Relaxed structures: I4/mmm Sr2TiO4(001) on Fd-3m Ge(100)

1 cell of Sr2TiO4(001) on 1 of Ge(100), with [100] along [011]; the film is strained by +3.1% and +3.1% in the plane and −1.7% along its normal. The learned potential PET-MAD placed the film on the substrate, for up to three pairs of terminations. DFT then relaxed up to 6 Å on each side of the interface, with the rest of the substrate held and the rest of the film rigid, and the same atoms of each slab alone.

The interface (16 Ge, 2 H, 12 O, 6 Sr and 3 Ti atoms), relaxed in r2SCAN+rVV10:
39
Lattice="4.0008 0 0 0 4.0008 0 0 0 53.76" pbc="T T F"
H 1.194 2.016 6.884
H 2.812 2.007 6.889
Ge 0.005 2.009 7.829
Ge 0.003 0.008 9.206
Ge 2.004 0.005 10.615
Ge 2.001 2.005 12.036
Ge 0 2 13.453
Ge 0 0 14.867
Ge 2 0 16.282
Ge 2 2 17.696
Ge 0 2 19.111
Ge 0 0 20.525
Ge 2 0 21.94
Ge 2 2 23.354
Ge 3.999 2 24.777
Ge 0.037 4 26.199
Ge 2.043 4 27.651
Ge 1.18 1.999 28.887
O 1.931 1.996 30.694
Sr 3.565 0 30.77
O 3.81 1.998 32.621
O 1.756 3.994 32.619
Ti 1.688 2.007 32.652
Sr 3.723 0.003 34.379
O 1.827 1.993 34.571
O 3.768 4 36.826
Sr 1.768 1.998 37.008
O 3.768 1.999 38.783
O 1.768 3.999 38.784
Ti 3.768 3.999 38.784
Sr 1.768 1.998 40.56
O 3.768 4 40.741
O 1.697 1.975 43.009
Sr 3.82 0.02 43.18
Ti 1.843 2.037 44.983
O 3.731 2.002 44.97
O 1.777 3.986 44.972
Sr 3.881 0.04 46.697
O 1.656 1.964 46.883

The strained slab of I4/mmm Sr2TiO4(001) alone (12 O, 6 Sr and 3 Ti atoms), relaxed in r2SCAN+rVV10:
21
Lattice="4.0008 0 0 0 4.0008 0 0 0 30.24" pbc="T T F"
O 1.867 1.991 7.026
Sr 3.662 0.003 7.221
Ti 1.698 2.003 8.928
O 3.796 1.998 8.94
O 1.751 3.995 8.938
Sr 3.717 0.001 10.734
O 1.833 1.992 10.902
O 3.769 3.997 13.163
Sr 1.769 1.996 13.344
O 3.769 1.996 15.12
O 1.769 3.996 15.121
Ti 3.769 3.997 15.121
Sr 1.769 1.996 16.897
O 3.77 3.997 17.078
O 1.698 1.972 19.346
Sr 3.821 0.018 19.517
Ti 1.844 2.034 21.32
O 3.732 2 21.307
O 1.778 3.984 21.309
Sr 3.882 0.037 23.034
O 1.657 1.961 23.219
